Relaxed structures from a DFT study of these cases:
- MoO2Cl2 adsorbed on a full inhibitor layer of trimethoxy(propyl)silane (bound by Si(nPr)(OMe)3 → SiC6H15O3* + ½ H2; 1.8 per nm²) on bare Pt(111)
- the reaction MoO2Cl2 → MoO2Cl* + Cl* at a full inhibitor layer of trimethoxy(propyl)silane (bound by Si(nPr)(OMe)3 → SiC6H15O3* + ½ H2; 1.8 per nm²) on bare Pt(111)
- the reaction [C6H15O3Si]* + MoO2Cl2 → Cl* + [C6H15O3Si]MoO2Cl* at a full inhibitor layer of trimethoxy(propyl)silane (bound by Si(nPr)(OMe)3 → SiC6H15O3* + ½ H2; 1.8 per nm²) on bare Pt(111)
- MoO2Cl2 adsorbed on a full inhibitor layer of trimethoxy(propyl)silane (bound by Si(nPr)(OMe)3 → SiC6H15O3* + ½ H2; 1.8 per nm²), less one molecule per cell, on bare Pt(111)
- the reaction MoO2Cl2 → MoO2Cl* + Cl* at a full inhibitor layer of trimethoxy(propyl)silane (bound by Si(nPr)(OMe)3 → SiC6H15O3* + ½ H2; 1.8 per nm²), less one molecule per cell, on bare Pt(111)

They can include metastable forms and reference structures, such as a clean host or a free molecule. Learned potentials proposed many of the starting structures, and made any amorphous part.

A slab (C12Cl2H30MoO8Pt100Si2), relaxed in r2SCAN+rVV10 with the first 50 atoms held:
155
Lattice="13.878 0 0 -6.939 12.0187 0 0 0 25" pbc="T T F"
Pt 0 1.602 6
Pt 2.776 1.602 6
Pt 5.551 1.602 6
Pt 8.327 1.602 6
Pt 11.102 1.602 6
Pt -1.388 4.006 6
Pt 1.388 4.006 6
Pt 4.163 4.006 6
Pt 6.939 4.006 6
Pt 9.715 4.006 6
Pt -2.776 6.41 6
Pt 0 6.41 6
Pt 2.776 6.41 6
Pt 5.551 6.41 6
Pt 8.327 6.41 6
Pt -4.163 8.814 6
Pt -1.388 8.814 6
Pt 1.388 8.814 6
Pt 4.163 8.814 6
Pt 6.939 8.814 6
Pt -5.551 11.217 6
Pt -2.776 11.217 6
Pt 0 11.217 6
Pt 2.776 11.217 6
Pt 5.551 11.217 6
Pt 1.388 0.801 8.266
Pt 4.163 0.801 8.266
Pt 6.939 0.801 8.266
Pt 9.715 0.801 8.266
Pt 12.49 0.801 8.266
Pt 0 3.205 8.266
Pt 2.776 3.205 8.266
Pt 5.551 3.205 8.266
Pt 8.327 3.205 8.266
Pt 11.102 3.205 8.266
Pt -1.388 5.609 8.266
Pt 1.388 5.609 8.266
Pt 4.163 5.609 8.266
Pt 6.939 5.609 8.266
Pt 9.715 5.609 8.266
Pt -2.776 8.012 8.266
Pt 0 8.012 8.266
Pt 2.776 8.012 8.266
Pt 5.551 8.012 8.266
Pt 8.327 8.012 8.266
Pt -4.163 10.416 8.266
Pt -1.388 10.416 8.266
Pt 1.388 10.416 8.266
Pt 4.163 10.416 8.266
Pt 6.939 10.416 8.266
Pt 2.781 0.017 10.528
Pt 5.559 0.011 10.506
Pt 11.112 0.014 10.54
Pt -1.379 2.404 10.523
Pt 1.413 2.383 10.538
Pt 6.941 2.397 10.497
Pt 9.751 2.415 10.515
Pt -0.003 4.791 10.544
Pt 2.783 4.797 10.505
Pt 5.541 4.801 10.505
Pt 8.348 4.802 10.487
Pt -4.139 7.194 10.531
Pt 1.371 7.188 10.505
Pt 4.164 7.218 10.49
Pt 6.951 7.204 10.491
Pt -5.542 9.609 10.486
Pt -2.764 9.612 10.5
Pt -0.003 9.593 10.501
Pt 2.792 9.63 10.513
Pt 5.557 9.618 10.503
Pt -6.937 12.013 10.492
Pt 1.415 12.011 10.507
Pt 4.163 2.396 10.566
Pt -2.742 4.821 10.591
Pt -1.397 7.196 10.572
Pt 8.347 1.62 12.744
Pt 0.017 11.216 12.742
Pt 0.043 1.556 12.766
Pt 5.586 1.593 12.822
Pt 1.419 3.993 12.774
Pt 4.182 4.029 12.818
Pt 6.952 4.032 12.759
Pt 9.681 4.009 12.793
Pt 0.019 6.4 12.829
Pt 2.808 6.412 12.771
Pt 5.564 6.423 12.78
Pt 8.302 6.417 12.783
Pt -4.187 8.839 12.76
Pt -1.371 8.835 12.813
Pt 1.424 8.799 12.757
Pt 4.197 8.786 12.792
Pt 6.941 8.803 12.786
Pt -5.536 11.197 12.774
Pt -2.77 11.207 12.765
Pt 2.794 11.181 12.839
Pt 5.596 11.184 12.793
Pt 11.116 1.579 12.903
Pt -1.397 3.974 12.873
Pt 2.802 1.582 12.986
Pt -2.839 6.45 12.985
H -4.284 9.013 15.04
H 0.66 1.404 15.121
C 2.809 1.429 15.073
O 5.659 1.654 15.146
C -2.976 6.455 15.071
H 8.75 6.57 15.138
H 7.403 2.797 15.24
Cl -1.396 3.494 15.249
O -0.095 6.441 15.153
O -1.372 8.837 15.216
H 2.952 0.354 15.254
O 4.144 3.944 15.349
H -2.898 5.384 15.269
Cl 2.827 11.364 15.263
Mo 11.054 1.436 15.395
H 1.354 2.956 15.54
H 1.764 7.307 15.504
H -1.012 10.831 15.495
H 7.578 1.061 15.588
H 1.692 5.529 15.575
C 1.484 1.878 15.679
C 6.948 1.936 15.737
Si 4.263 2.349 15.731
H 5.937 4.954 15.688
H 4.465 5.941 15.65
C 9.607 6.943 15.731
Si -1.443 7.26 15.694
H 0.415 9.79 15.706
C 1.171 6.451 15.839
C -0.657 9.879 15.897
C 4.886 4.993 15.989
C -4.434 8.435 15.969
O 9.887 2.275 16.305
H 8.438 8.666 16.324
O 12.256 0.712 16.351
H 9.526 6.419 16.694
H -3.712 8.81 16.699
H 6.834 2.145 16.802
H 1.009 6.504 16.916
H -0.858 9.817 16.968
H 4.798 4.9 17.073
C 1.308 1.509 17.152
H 1.439 0.433 17.298
O -1.358 7.322 17.325
O 4.419 2.333 17.361
H 0.296 1.755 17.472
H 3.998 0.31 17.687
H -2.186 5.428 17.673
H 2.018 2.038 17.789
H 5.648 0.829 18.1
C 4.596 1.128 18.098
C -1.558 6.181 18.157
H -0.598 5.721 18.406
H 4.278 1.308 19.124
H -2.041 6.511 19.076

A slab (C12Cl2H30MoO8Pt100Si2), relaxed in r2SCAN+rVV10 with the first 50 atoms held:
155
Lattice="13.878 0 0 -6.939 12.0187 0 0 0 25" pbc="T T F"
Pt 0 1.602 6
Pt 2.776 1.602 6
Pt 5.551 1.602 6
Pt 8.327 1.602 6
Pt 11.102 1.602 6
Pt -1.388 4.006 6
Pt 1.388 4.006 6
Pt 4.163 4.006 6
Pt 6.939 4.006 6
Pt 9.715 4.006 6
Pt -2.776 6.41 6
Pt 0 6.41 6
Pt 2.776 6.41 6
Pt 5.551 6.41 6
Pt 8.327 6.41 6
Pt -4.163 8.814 6
Pt -1.388 8.814 6
Pt 1.388 8.814 6
Pt 4.163 8.814 6
Pt 6.939 8.814 6
Pt -5.551 11.217 6
Pt -2.776 11.217 6
Pt 0 11.217 6
Pt 2.776 11.217 6
Pt 5.551 11.217 6
Pt 1.388 0.801 8.266
Pt 4.163 0.801 8.266
Pt 6.939 0.801 8.266
Pt 9.715 0.801 8.266
Pt 12.49 0.801 8.266
Pt 0 3.205 8.266
Pt 2.776 3.205 8.266
Pt 5.551 3.205 8.266
Pt 8.327 3.205 8.266
Pt 11.102 3.205 8.266
Pt -1.388 5.609 8.266
Pt 1.388 5.609 8.266
Pt 4.163 5.609 8.266
Pt 6.939 5.609 8.266
Pt 9.715 5.609 8.266
Pt -2.776 8.012 8.266
Pt 0 8.012 8.266
Pt 2.776 8.012 8.266
Pt 5.551 8.012 8.266
Pt 8.327 8.012 8.266
Pt -4.163 10.416 8.266
Pt -1.388 10.416 8.266
Pt 1.388 10.416 8.266
Pt 4.163 10.416 8.266
Pt 6.939 10.416 8.266
Pt 2.775 0.014 10.531
Pt 5.564 -0.001 10.517
Pt 1.407 2.376 10.522
Pt 6.936 2.38 10.501
Pt 9.734 2.41 10.511
Pt 12.484 2.395 10.515
Pt -2.769 4.832 10.531
Pt 0.013 4.803 10.497
Pt 2.792 4.792 10.497
Pt 5.536 4.793 10.501
Pt 8.326 4.803 10.485
Pt -4.138 7.2 10.547
Pt 1.378 7.203 10.502
Pt 4.172 7.243 10.521
Pt 6.955 7.201 10.492
Pt -5.535 9.606 10.488
Pt -2.766 9.613 10.509
Pt -0.012 9.6 10.497
Pt 2.796 9.623 10.526
Pt 5.555 9.614 10.537
Pt 1.428 11.995 10.524
Pt 6.929 12.001 10.499
Pt 11.11 0.006 10.553
Pt 4.162 2.382 10.566
Pt -1.394 7.198 10.568
Pt 2.783 6.362 12.749
Pt 1.394 8.806 12.744
Pt 0.012 1.589 12.761
Pt 5.56 1.575 12.829
Pt 8.324 1.603 12.757
Pt -1.38 4.007 12.756
Pt 1.384 3.991 12.759
Pt 4.169 4 12.822
Pt 6.956 4.004 12.765
Pt 9.7 4.018 12.764
Pt 0.011 6.395 12.818
Pt 5.583 6.371 12.776
Pt 8.32 6.398 12.787
Pt -4.179 8.82 12.785
Pt -1.388 8.834 12.82
Pt 6.963 8.786 12.781
Pt -5.561 11.192 12.775
Pt -2.791 11.204 12.774
Pt 0.026 11.214 12.771
Pt 5.572 11.216 12.836
Pt 11.102 1.629 12.863
Pt 4.183 8.712 12.852
Pt 2.769 11.225 12.907
Pt 2.765 1.578 12.977
Pt -2.801 6.405 12.988
H 0.5 1.639 15.027
O 3.903 8.893 14.981
C 2.655 1.523 15.065
C -2.81 6.246 15.072
H -4.322 8.653 15.094
Mo 3.842 10.646 15.117
Cl 10.978 1.548 15.2
O 5.539 1.588 15.171
H -2.607 5.175 15.218
H 8.916 6.152 15.198
O 0.026 6.387 15.194
O -1.349 8.747 15.21
H 2.701 0.449 15.299
H 7.379 2.554 15.325
O 4.137 3.949 15.335
H 1.279 3.171 15.393
H 1.983 5.847 15.467
H 1.704 7.605 15.477
H 7.388 0.805 15.644
C 1.337 2.093 15.595
H 4.58 5.929 15.624
H -1.409 10.755 15.601
Si 4.166 2.352 15.731
H 5.987 4.851 15.667
Si -1.348 7.175 15.701
H 0.216 10.03 15.701
C 6.834 1.732 15.797
C 1.309 6.638 15.801
C 9.749 6.592 15.773
C -0.841 9.882 15.932
C 4.941 4.958 15.967
C -4.41 8.065 16.025
Cl 5.952 10.961 16.028
O 2.637 10.984 16.254
H 8.452 8.214 16.396
H 9.742 6.059 16.735
H -3.711 8.495 16.748
H 6.71 1.933 16.862
H 1.213 6.618 16.888
H -0.973 9.721 17.003
C 1.073 1.817 17.075
H 4.846 4.878 17.052
H 1.144 0.748 17.288
H 0.059 2.13 17.331
O -1.277 7.263 17.333
O 4.294 2.339 17.364
H -0.796 5.245 17.634
H 1.777 2.35 17.718
H 3.515 0.478 17.899
H 5.288 0.594 17.926
C 4.359 1.136 18.123
C -1.256 6.096 18.149
H -2.273 5.821 18.439
H -0.68 6.316 19.048
H 4.324 1.403 19.178

A slab (C12Cl2H30MoO8Pt100Si2), relaxed in r2SCAN+rVV10 with the first 50 atoms held:
155
Lattice="13.878 0 0 -6.939 12.0187 0 0 0 25" pbc="T T F"
Pt 0 1.602 6
Pt 2.776 1.602 6
Pt 5.551 1.602 6
Pt 8.327 1.602 6
Pt 11.102 1.602 6
Pt -1.388 4.006 6
Pt 1.388 4.006 6
Pt 4.163 4.006 6
Pt 6.939 4.006 6
Pt 9.715 4.006 6
Pt -2.776 6.41 6
Pt 0 6.41 6
Pt 2.776 6.41 6
Pt 5.551 6.41 6
Pt 8.327 6.41 6
Pt -4.163 8.814 6
Pt -1.388 8.814 6
Pt 1.388 8.814 6
Pt 4.163 8.814 6
Pt 6.939 8.814 6
Pt -5.551 11.217 6
Pt -2.776 11.217 6
Pt 0 11.217 6
Pt 2.776 11.217 6
Pt 5.551 11.217 6
Pt 1.388 0.801 8.266
Pt 4.163 0.801 8.266
Pt 6.939 0.801 8.266
Pt 9.715 0.801 8.266
Pt 12.49 0.801 8.266
Pt 0 3.205 8.266
Pt 2.776 3.205 8.266
Pt 5.551 3.205 8.266
Pt 8.327 3.205 8.266
Pt 11.102 3.205 8.266
Pt -1.388 5.609 8.266
Pt 1.388 5.609 8.266
Pt 4.163 5.609 8.266
Pt 6.939 5.609 8.266
Pt 9.715 5.609 8.266
Pt -2.776 8.012 8.266
Pt 0 8.012 8.266
Pt 2.776 8.012 8.266
Pt 5.551 8.012 8.266
Pt 8.327 8.012 8.266
Pt -4.163 10.416 8.266
Pt -1.388 10.416 8.266
Pt 1.388 10.416 8.266
Pt 4.163 10.416 8.266
Pt 6.939 10.416 8.266
Pt 2.786 0.01 10.53
Pt 5.571 0.003 10.513
Pt -1.366 2.405 10.497
Pt 1.428 2.38 10.52
Pt 6.94 2.387 10.506
Pt 9.742 2.411 10.495
Pt -2.756 4.83 10.546
Pt 2.798 4.808 10.5
Pt 5.551 4.81 10.502
Pt 8.338 4.804 10.483
Pt -4.129 7.201 10.538
Pt 1.382 7.187 10.509
Pt 4.181 7.237 10.511
Pt 6.962 7.21 10.493
Pt -5.535 9.6 10.493
Pt -2.752 9.615 10.504
Pt 0.016 9.592 10.499
Pt 2.813 9.614 10.509
Pt 5.562 9.622 10.538
Pt 1.431 11.999 10.491
Pt 6.937 11.989 10.508
Pt 11.133 0.027 10.577
Pt 4.172 2.394 10.565
Pt -0.01 4.789 10.56
Pt -1.384 7.201 10.573
Pt 0.07 1.541 12.726
Pt 8.377 1.579 12.746
Pt 9.685 4.025 12.73
Pt 11.156 1.489 12.816
Pt 5.603 1.577 12.828
Pt -1.291 3.999 12.808
Pt 1.469 4.001 12.764
Pt 4.217 4.015 12.816
Pt 6.97 4.006 12.767
Pt 0.079 6.421 12.838
Pt 2.848 6.408 12.773
Pt 5.597 6.406 12.78
Pt 8.334 6.409 12.786
Pt -4.143 8.827 12.777
Pt -1.345 8.834 12.816
Pt 1.445 8.817 12.767
Pt 6.996 8.775 12.815
Pt -5.508 11.18 12.776
Pt -2.744 11.205 12.778
Pt 0.053 11.211 12.761
Pt 2.788 11.178 12.826
Pt 4.193 8.77 12.883
Pt 5.608 11.123 12.915
Pt 2.813 1.579 12.976
Pt -2.777 6.429 12.97
Cl 11.627 2.863 14.773
H 0.558 1.691 15.03
C 2.706 1.551 15.064
C -2.833 6.368 15.057
H -4.246 8.838 15.05
O 5.582 1.592 15.181
H -2.675 5.299 15.24
O 0.013 6.397 15.185
H 8.887 6.357 15.153
O -1.28 8.806 15.217
Mo 4.683 9.595 15.19
H 2.737 0.481 15.317
H 1.351 3.223 15.343
O 4.191 3.967 15.329
H 7.348 2.675 15.408
H 7.486 0.907 15.527
H 1.935 5.743 15.466
C 1.397 2.151 15.58
H 6 4.96 15.635
H 1.736 7.509 15.617
H 0.479 9.849 15.643
H -1.025 10.805 15.557
Si 4.215 2.376 15.733
H 4.543 5.962 15.665
C 9.73 6.771 15.737
Si -1.339 7.231 15.694
C 6.873 1.769 15.795
C 1.289 6.538 15.845
O 5.493 8.291 15.914
O 3.146 9.737 15.902
C -0.585 9.866 15.898
Cl 5.866 11.468 15.876
C 4.96 5.002 15.968
C -4.386 8.253 15.978
H 8.469 8.435 16.313
H 9.689 6.243 16.701
H -3.692 8.66 16.719
H 6.764 1.836 16.879
H 1.156 6.432 16.923
H -0.716 9.749 16.975
C 1.14 1.933 17.071
H 4.901 4.889 17.051
H 1.206 0.873 17.324
H 0.131 2.267 17.322
O -1.269 7.299 17.326
O 4.346 2.368 17.366
H 4.959 0.377 17.575
H -1.089 5.222 17.561
H 1.851 2.485 17.688
C 4.446 1.172 18.128
C -1.327 6.126 18.132
H 3.451 0.816 18.406
H -2.327 6.019 18.558
H -0.606 6.227 18.945
H 5.011 1.389 19.034

A slab (C12H30O6Pt100Si2), relaxed in r2SCAN+rVV10 with the first 50 atoms held:
150
Lattice="13.878 0 0 -6.939 12.0187 0 0 0 27.5" pbc="T T F"
Pt 0 1.602 6
Pt 2.776 1.602 6
Pt 5.551 1.602 6
Pt 8.327 1.602 6
Pt 11.102 1.602 6
Pt -1.388 4.006 6
Pt 1.388 4.006 6
Pt 4.163 4.006 6
Pt 6.939 4.006 6
Pt 9.715 4.006 6
Pt -2.776 6.41 6
Pt 0 6.41 6
Pt 2.776 6.41 6
Pt 5.551 6.41 6
Pt 8.327 6.41 6
Pt -4.163 8.814 6
Pt -1.388 8.814 6
Pt 1.388 8.814 6
Pt 4.163 8.814 6
Pt 6.939 8.814 6
Pt -5.551 11.217 6
Pt -2.776 11.217 6
Pt 0 11.217 6
Pt 2.776 11.217 6
Pt 5.551 11.217 6
Pt 1.388 0.801 8.266
Pt 4.163 0.801 8.266
Pt 6.939 0.801 8.266
Pt 9.715 0.801 8.266
Pt 12.49 0.801 8.266
Pt 0 3.205 8.266
Pt 2.776 3.205 8.266
Pt 5.551 3.205 8.266
Pt 8.327 3.205 8.266
Pt 11.102 3.205 8.266
Pt -1.388 5.609 8.266
Pt 1.388 5.609 8.266
Pt 4.163 5.609 8.266
Pt 6.939 5.609 8.266
Pt 9.715 5.609 8.266
Pt -2.776 8.012 8.266
Pt 0 8.012 8.266
Pt 2.776 8.012 8.266
Pt 5.551 8.012 8.266
Pt 8.327 8.012 8.266
Pt -4.163 10.416 8.266
Pt -1.388 10.416 8.266
Pt 1.388 10.416 8.266
Pt 4.163 10.416 8.266
Pt 6.939 10.416 8.266
Pt 2.772 0.017 10.535
Pt 5.555 0.005 10.517
Pt 11.106 0.006 10.511
Pt -1.381 2.411 10.492
Pt 1.407 2.389 10.537
Pt 6.928 2.398 10.514
Pt 9.723 2.42 10.492
Pt -2.774 4.832 10.54
Pt 0.002 4.81 10.508
Pt 2.784 4.807 10.509
Pt 5.543 4.804 10.511
Pt 8.331 4.811 10.499
Pt 1.371 7.209 10.509
Pt 4.17 7.224 10.497
Pt 6.957 7.212 10.497
Pt -5.54 9.615 10.495
Pt -2.769 9.614 10.51
Pt -0.011 9.602 10.508
Pt 2.783 9.617 10.498
Pt 5.558 9.617 10.508
Pt 1.403 12.016 10.498
Pt 6.933 12.017 10.505
Pt 4.155 2.393 10.565
Pt -4.14 7.204 10.554
Pt -1.403 7.201 10.569
Pt -0.027 1.6 12.771
Pt 5.566 1.602 12.821
Pt 8.356 1.602 12.766
Pt 11.098 1.599 12.79
Pt -1.401 3.992 12.775
Pt 1.377 4.016 12.766
Pt 4.164 4.038 12.81
Pt 6.956 4.026 12.773
Pt 9.709 3.994 12.784
Pt 0.015 6.409 12.817
Pt 2.8 6.434 12.765
Pt 5.558 6.438 12.779
Pt 8.307 6.417 12.791
Pt -4.193 8.836 12.786
Pt -1.384 8.841 12.814
Pt 1.421 8.837 12.772
Pt 4.171 8.828 12.802
Pt 6.928 8.822 12.792
Pt -5.569 11.212 12.78
Pt -2.79 11.22 12.774
Pt 0.028 11.23 12.768
Pt 2.788 11.22 12.801
Pt 5.545 11.216 12.798
Pt 2.753 1.603 12.977
Pt -2.81 6.409 12.996
H 0.502 1.611 15.018
C 2.656 1.516 15.062
C -2.811 6.257 15.08
H -4.388 8.635 15.126
O 5.522 1.601 15.201
H -2.593 5.189 15.22
H 8.916 6.136 15.218
O 0.016 6.388 15.233
O -1.36 8.762 15.219
H 2.733 0.439 15.277
H 7.3 2.663 15.403
O 4.105 3.96 15.367
H 1.257 3.127 15.468
H 1.754 7.516 15.475
H 7.411 0.9 15.576
C 1.329 2.042 15.617
H 1.93 5.748 15.57
H 0.281 9.962 15.65
H -1.298 10.773 15.564
Si 4.144 2.362 15.745
H 5.951 4.878 15.66
H 4.534 5.937 15.666
Si -1.356 7.189 15.713
C 6.809 1.777 15.818
C 1.298 6.593 15.848
C 9.747 6.579 15.792
C -0.779 9.876 15.908
C 4.912 4.966 15.991
C -4.426 8.047 16.058
H 8.449 8.175 16.472
H 9.754 6.039 16.751
H -3.707 8.486 16.755
H 6.698 1.881 16.899
H 1.188 6.642 16.933
H -0.902 9.746 16.985
C 1.07 1.684 17.08
H 4.848 4.874 17.077
H 1.148 0.604 17.231
O -1.294 7.301 17.348
H 0.061 1.986 17.364
O 4.263 2.348 17.383
H 4.859 0.347 17.537
H 1.775 2.18 17.748
H -0.892 5.267 17.654
C 4.426 1.155 18.136
C -1.275 6.148 18.18
H 3.461 0.819 18.523
H -2.282 5.93 18.542
H 5.09 1.362 18.977
H -0.63 6.35 19.036
